Relaxed structures from a DFT study of the reaction GeH3* → GeH2* + H* (decomposition of an adsorbed fragment; the group's H moves to a surface Si atom that is three or more bonds from its site, and its Ge atom bonds to a surface Si atom that is bonded to its site) at the two atoms of one dimer (Si-GeH3 and Si-H) on otherwise clean Si(001)-2×1, with one C atom in the nearest like top site that isn't bonded to the site

They can include metastable forms and reference structures, such as a clean host or a free molecule. Learned potentials proposed many of the starting structures, and made any amorphous part.

A slab (CGeH36Si111), relaxed in r2SCAN+rVV10 with the first 64 atoms held:
149
Lattice="15.3748 0 0 0 15.3748 0 0 0 25" pbc="T T F"
H 1.922 0.789 6
H 5.766 0.789 6
H 9.609 0.789 6
H 13.453 0.789 6
H 1.922 3.055 6
H 5.766 3.055 6
H 9.609 3.055 6
H 13.453 3.055 6
H 1.922 4.633 6
H 5.766 4.633 6
H 9.609 4.633 6
H 13.453 4.633 6
H 1.922 6.899 6
H 5.766 6.899 6
H 9.609 6.899 6
H 13.453 6.899 6
H 1.922 8.476 6
H 5.766 8.476 6
H 9.609 8.476 6
H 13.453 8.476 6
H 1.922 10.742 6
H 5.766 10.742 6
H 9.609 10.742 6
H 13.453 10.742 6
H 1.922 12.32 6
H 5.766 12.32 6
H 9.609 12.32 6
H 13.453 12.32 6
H 1.922 14.586 6
H 5.766 14.586 6
H 9.609 14.586 6
H 13.453 14.586 6
Si 1.922 1.922 6.968
Si 5.766 1.922 6.968
Si 9.609 1.922 6.968
Si 13.453 1.922 6.968
Si 1.922 5.766 6.968
Si 5.766 5.766 6.968
Si 9.609 5.766 6.968
Si 13.453 5.766 6.968
Si 1.922 9.609 6.968
Si 5.766 9.609 6.968
Si 9.609 9.609 6.968
Si 13.453 9.609 6.968
Si 1.922 13.453 6.968
Si 5.766 13.453 6.968
Si 9.609 13.453 6.968
Si 13.453 13.453 6.968
Si 0 1.922 8.327
Si 3.844 1.922 8.327
Si 7.687 1.922 8.327
Si 11.531 1.922 8.327
Si 0 5.766 8.327
Si 3.844 5.766 8.327
Si 7.687 5.766 8.327
Si 11.531 5.766 8.327
Si 0 9.609 8.327
Si 3.844 9.609 8.327
Si 7.687 9.609 8.327
Si 11.531 9.609 8.327
Si 0 13.453 8.327
Si 3.844 13.453 8.327
Si 7.687 13.453 8.327
Si 11.531 13.453 8.327
Si 3.917 0.007 9.697
Si 15.345 0.005 9.696
Si 3.851 3.847 9.686
Si 7.627 3.847 9.689
Si 11.526 3.844 9.693
Si 15.301 3.844 9.682
Si 3.903 7.675 9.677
Si 7.652 7.686 9.667
Si 11.61 7.679 9.662
Si 15.36 7.682 9.686
Si 3.865 11.538 9.677
Si 7.634 11.535 9.676
Si 11.571 11.543 9.667
Si 15.328 11.537 9.672
Si 7.675 15.363 9.706
Si 11.574 15.364 9.707
Si 1.949 0.011 10.941
Si 1.879 3.845 10.941
Si 9.639 7.648 10.869
Si 1.954 7.682 10.942
Si 1.902 11.535 10.938
Si 9.608 11.547 10.91
Si 9.566 3.838 10.976
Si 9.627 15.306 11.005
Si 13.413 3.847 11.139
Si 5.729 3.862 11.136
Si 5.784 7.647 11.133
Si 13.48 7.663 11.139
Si 5.742 11.554 11.126
Si 13.446 11.551 11.119
Si 5.81 0.036 11.181
Si 13.462 0.031 11.168
Si 9.666 9.585 12.101
Si 1.91 1.928 12.278
Si 9.606 1.871 12.271
Si 1.912 5.764 12.275
Si 9.583 5.806 12.263
Si 1.939 9.611 12.26
Si 1.919 13.459 12.259
Si 9.57 13.361 12.375
Si 5.734 9.599 12.463
Si 13.509 9.617 12.488
Si 13.467 13.463 12.55
Si 5.789 1.988 12.59
Si 13.402 1.961 12.592
Si 5.799 5.742 12.596
Si 13.413 5.75 12.571
Si 5.753 13.468 12.565
Si 7.837 9.548 13.499
Si 11.459 9.572 13.649
Si 3.734 1.841 13.807
Si 0.082 2.045 13.813
Si 11.341 1.954 13.829
Si 7.831 2.305 13.84
Si 0.085 5.653 13.807
Si 11.35 5.766 13.79
Si 3.738 5.869 13.802
Si 3.756 9.503 13.797
Si 0.125 9.719 13.789
Si 0.116 13.353 13.802
Si 3.723 13.577 13.802
Si 7.86 5.561 13.853
Si 7.735 13.453 13.895
Si 11.469 13.595 13.862
C 8.474 3.914 14.422
Si 0.979 0.019 14.538
Si 0.985 7.679 14.527
Si 2.864 11.534 14.526
Si 10.649 11.552 14.52
Si 2.833 3.857 14.552
Si 8.601 0.19 14.664
Si 10.314 3.88 14.843
Si 10.772 7.736 14.949
Si 8.38 7.778 14.979
Si 8.337 11.344 14.975
Si 10.858 0.073 15.17
Si 3.204 0.018 15.259
Si 0.61 3.851 15.279
Si 3.21 7.689 15.251
Si 0.639 11.531 15.255
H 10.572 3.894 16.312
H 11.349 7.815 16.323
Ge 7.8 9.558 16.613
H 6.269 9.629 16.748
H 8.402 9.621 18.026

A slab (CGeH36Si111), relaxed in r2SCAN+rVV10 with the first 64 atoms held:
149
Lattice="15.3748 0 0 0 15.3748 0 0 0 25" pbc="T T F"
H 1.922 0.789 6
H 5.766 0.789 6
H 9.609 0.789 6
H 13.453 0.789 6
H 1.922 3.055 6
H 5.766 3.055 6
H 9.609 3.055 6
H 13.453 3.055 6
H 1.922 4.633 6
H 5.766 4.633 6
H 9.609 4.633 6
H 13.453 4.633 6
H 1.922 6.899 6
H 5.766 6.899 6
H 9.609 6.899 6
H 13.453 6.899 6
H 1.922 8.476 6
H 5.766 8.476 6
H 9.609 8.476 6
H 13.453 8.476 6
H 1.922 10.742 6
H 5.766 10.742 6
H 9.609 10.742 6
H 13.453 10.742 6
H 1.922 12.32 6
H 5.766 12.32 6
H 9.609 12.32 6
H 13.453 12.32 6
H 1.922 14.586 6
H 5.766 14.586 6
H 9.609 14.586 6
H 13.453 14.586 6
Si 1.922 1.922 6.968
Si 5.766 1.922 6.968
Si 9.609 1.922 6.968
Si 13.453 1.922 6.968
Si 1.922 5.766 6.968
Si 5.766 5.766 6.968
Si 9.609 5.766 6.968
Si 13.453 5.766 6.968
Si 1.922 9.609 6.968
Si 5.766 9.609 6.968
Si 9.609 9.609 6.968
Si 13.453 9.609 6.968
Si 1.922 13.453 6.968
Si 5.766 13.453 6.968
Si 9.609 13.453 6.968
Si 13.453 13.453 6.968
Si 0 1.922 8.327
Si 3.844 1.922 8.327
Si 7.687 1.922 8.327
Si 11.531 1.922 8.327
Si 0 5.766 8.327
Si 3.844 5.766 8.327
Si 7.687 5.766 8.327
Si 11.531 5.766 8.327
Si 0 9.609 8.327
Si 3.844 9.609 8.327
Si 7.687 9.609 8.327
Si 11.531 9.609 8.327
Si 0 13.453 8.327
Si 3.844 13.453 8.327
Si 7.687 13.453 8.327
Si 11.531 13.453 8.327
Si 11.595 3.826 9.644
Si 3.915 0.012 9.701
Si 7.657 0.003 9.688
Si 11.572 0.008 9.701
Si 15.34 0.006 9.7
Si 3.848 3.838 9.667
Si 7.628 3.843 9.663
Si 15.326 3.84 9.675
Si 3.907 7.689 9.681
Si 7.656 7.693 9.668
Si 11.606 7.7 9.668
Si 15.358 7.687 9.69
Si 3.87 11.529 9.699
Si 7.635 11.527 9.703
Si 11.519 11.522 9.713
Si 15.303 11.531 9.686
Si 9.626 3.787 10.844
Si 1.947 0.005 10.943
Si 1.896 3.844 10.944
Si 1.956 7.689 10.943
Si 9.634 7.739 10.884
Si 1.888 11.535 10.94
Si 9.56 11.496 11.026
Si 9.604 15.368 10.964
Si 5.723 3.836 11.095
Si 13.448 3.829 11.125
Si 5.794 7.693 11.138
Si 13.477 7.682 11.149
Si 5.811 0.041 11.184
Si 13.454 0.019 11.175
Si 5.754 11.53 11.172
Si 13.412 11.534 11.153
Si 9.753 5.754 12.019
Si 1.919 1.925 12.275
Si 9.594 1.933 12.261
Si 1.952 5.766 12.271
Si 1.912 9.613 12.267
Si 1.913 13.456 12.269
Si 9.585 13.456 12.305
Si 9.543 9.548 12.36
Si 5.792 5.733 12.487
Si 13.484 5.736 12.531
Si 5.806 2.002 12.601
Si 13.409 1.956 12.593
Si 5.77 9.592 12.586
Si 13.444 9.603 12.56
Si 5.764 13.475 12.567
Si 13.431 13.459 12.572
Si 7.973 5.579 13.418
Si 11.405 5.73 13.675
Si 3.745 1.835 13.804
Si 11.327 1.937 13.825
Si 0.095 2.043 13.812
Si 0.128 5.653 13.8
Si 3.784 5.868 13.801
Si 3.725 9.505 13.8
Si 11.41 9.53 13.821
Si 0.102 9.717 13.81
Si 0.098 13.353 13.807
Si 7.784 13.468 13.831
Si 3.729 13.571 13.806
Si 11.397 13.575 13.829
Si 7.854 2.347 13.876
Si 7.756 9.522 13.931
Si 0.983 0.012 14.539
Si 2.861 3.857 14.543
Si 0.998 7.686 14.535
Si 2.853 11.538 14.543
Si 8.663 0.209 14.605
C 8.45 4.072 14.576
Si 10.506 11.545 14.566
Si 10.403 3.911 14.802
Si 8.376 7.347 14.933
Si 10.761 7.568 14.971
Si 10.878 0.067 15.213
Si 8.302 11.528 15.157
Si 3.21 0.015 15.258
Si 0.64 3.852 15.274
Si 3.226 7.684 15.253
Si 0.628 11.537 15.263
Ge 7.769 5.218 16.145
H 6.24 5.075 16.2
H 10.668 3.982 16.269
H 11.325 7.499 16.35
H 8.389 4.84 17.498

A slab (CGeH36Si111), relaxed in r2SCAN+rVV10 with the first 64 atoms held:
149
Lattice="15.3748 0 0 0 15.3748 0 0 0 25" pbc="T T F"
H 1.922 0.789 6
H 5.766 0.789 6
H 9.609 0.789 6
H 13.453 0.789 6
H 1.922 3.055 6
H 5.766 3.055 6
H 9.609 3.055 6
H 13.453 3.055 6
H 1.922 4.633 6
H 5.766 4.633 6
H 9.609 4.633 6
H 13.453 4.633 6
H 1.922 6.899 6
H 5.766 6.899 6
H 9.609 6.899 6
H 13.453 6.899 6
H 1.922 8.476 6
H 5.766 8.476 6
H 9.609 8.476 6
H 13.453 8.476 6
H 1.922 10.742 6
H 5.766 10.742 6
H 9.609 10.742 6
H 13.453 10.742 6
H 1.922 12.32 6
H 5.766 12.32 6
H 9.609 12.32 6
H 13.453 12.32 6
H 1.922 14.586 6
H 5.766 14.586 6
H 9.609 14.586 6
H 13.453 14.586 6
Si 1.922 1.922 6.968
Si 5.766 1.922 6.968
Si 9.609 1.922 6.968
Si 13.453 1.922 6.968
Si 1.922 5.766 6.968
Si 5.766 5.766 6.968
Si 9.609 5.766 6.968
Si 13.453 5.766 6.968
Si 1.922 9.609 6.968
Si 5.766 9.609 6.968
Si 9.609 9.609 6.968
Si 13.453 9.609 6.968
Si 1.922 13.453 6.968
Si 5.766 13.453 6.968
Si 9.609 13.453 6.968
Si 13.453 13.453 6.968
Si 0 1.922 8.327
Si 3.844 1.922 8.327
Si 7.687 1.922 8.327
Si 11.531 1.922 8.327
Si 0 5.766 8.327
Si 3.844 5.766 8.327
Si 7.687 5.766 8.327
Si 11.531 5.766 8.327
Si 0 9.609 8.327
Si 3.844 9.609 8.327
Si 7.687 9.609 8.327
Si 11.531 9.609 8.327
Si 0 13.453 8.327
Si 3.844 13.453 8.327
Si 7.687 13.453 8.327
Si 11.531 13.453 8.327
Si 3.915 0.005 9.7
Si 15.34 0.002 9.699
Si 3.858 3.847 9.687
Si 7.631 3.849 9.686
Si 11.538 3.849 9.686
Si 15.307 3.843 9.684
Si 3.908 7.674 9.679
Si 7.657 7.687 9.668
Si 11.615 7.678 9.661
Si 15.362 7.683 9.69
Si 3.862 11.537 9.681
Si 7.636 11.533 9.679
Si 11.566 11.544 9.673
Si 15.32 11.535 9.679
Si 7.658 15.37 9.69
Si 11.569 15.364 9.704
Si 1.946 0.004 10.942
Si 1.886 3.843 10.942
Si 1.959 7.683 10.943
Si 9.647 7.695 10.868
Si 1.897 11.532 10.941
Si 9.603 11.564 10.92
Si 9.58 3.87 10.959
Si 9.603 15.307 10.973
Si 13.415 3.84 11.143
Si 5.739 3.857 11.141
Si 5.791 7.648 11.137
Si 13.481 7.677 11.146
Si 5.743 11.547 11.126
Si 13.439 11.543 11.135
Si 5.811 0.019 11.183
Si 13.454 0.002 11.173
Si 9.705 9.61 12.128
Si 9.599 1.891 12.219
Si 9.575 5.838 12.248
Si 1.917 1.923 12.274
Si 1.922 5.762 12.272
Si 1.943 9.609 12.268
Si 9.577 13.407 12.349
Si 1.912 13.455 12.267
Si 5.754 9.597 12.472
Si 13.486 9.613 12.524
Si 13.42 1.94 12.582
Si 5.793 1.974 12.587
Si 5.806 5.739 12.602
Si 13.443 5.751 12.563
Si 5.767 13.45 12.575
Si 13.423 13.447 12.581
Si 7.866 9.54 13.496
Si 11.439 9.618 13.711
Si 3.739 1.83 13.809
Si 11.349 1.832 13.813
Si 0.095 2.031 13.811
Si 7.862 2.226 13.804
Si 0.104 5.653 13.813
Si 11.376 5.836 13.779
Si 3.744 5.866 13.806
Si 3.767 9.502 13.799
Si 0.124 9.716 13.794
Si 0.098 13.342 13.806
Si 11.38 13.477 13.846
Si 3.728 13.567 13.799
Si 7.871 5.594 13.872
Si 7.755 13.376 13.913
C 8.53 3.892 14.373
Si 10.329 3.853 14.442
Si 0.982 0 14.539
Si 0.997 7.684 14.533
Si 2.868 11.528 14.532
Si 8.656 0.107 14.612
Si 2.842 3.849 14.55
Si 8.376 7.773 14.992
Si 10.768 7.761 14.981
Si 8.415 11.279 14.998
Si 10.811 11.484 14.982
Si 10.871 15.363 15.206
Si 3.209 0.007 15.258
Si 0.619 3.842 15.275
Si 3.224 7.688 15.253
Si 0.644 11.525 15.257
H 11.344 7.769 16.357
H 11.346 11.407 16.374
Ge 7.685 9.541 16.603
H 6.147 9.56 16.632
H 8.189 9.543 18.055
